Relaxed crystal structures

GdHSe (P-6m2), relaxed in r2SCAN:
{"group": "P-6m2", "cell": {"a": 3.882, "c": 3.953}, "sites": [["Gd", "1a", 0, 0, 0], ["H", "1c", "1/3", "2/3", 0], ["Se", "1f", "2/3", "1/3", 0.5]]}

Gd2O2Se (I4/mmm), relaxed in r2SCAN:
{"group": "I4/mmm", "cell": {"a": 3.858, "c": 12.235}, "sites": [["Gd", "4e", 0, 0, 0.3452], ["O", "4d", 0, 0.5, 0.25], ["Se", "2a", 0, 0, 0]]}

GdN3Se (Pm-3m), relaxed in r2SCAN:
{"group": "Pm-3m", "cell": {"a": 3.837}, "sites": [["Gd", "1a", 0, 0, 0], ["Se", "1b", 0.5, 0.5, 0.5], ["N", "3c", 0, 0.5, 0.5]]}

GdRh3Se (Pm-3m), relaxed in r2SCAN:
{"group": "Pm-3m", "cell": {"a": 4.59}, "sites": [["Gd", "1a", 0, 0, 0], ["Se", "1b", 0.5, 0.5, 0.5], ["Rh", "3c", 0, 0.5, 0.5]]}

YRh3Se (Pm-3m), no spin, relaxed in r2SCAN:
{"group": "Pm-3m", "cell": {"a": 4.576}, "sites": [["Y", "1a", 0, 0, 0], ["Se", "1b", 0.5, 0.5, 0.5], ["Rh", "3c", 0, 0.5, 0.5]]}

Gd2CSe (R-3m), relaxed in r2SCAN:
{"group": "R-3m", "cell": {"a": 3.813, "c": 19.951}, "sites": [["Gd", "6c", 0, 0, 0.2653], ["C", "3a", 0, 0, 0], ["Se", "3b", 0, 0, 0.5]]}
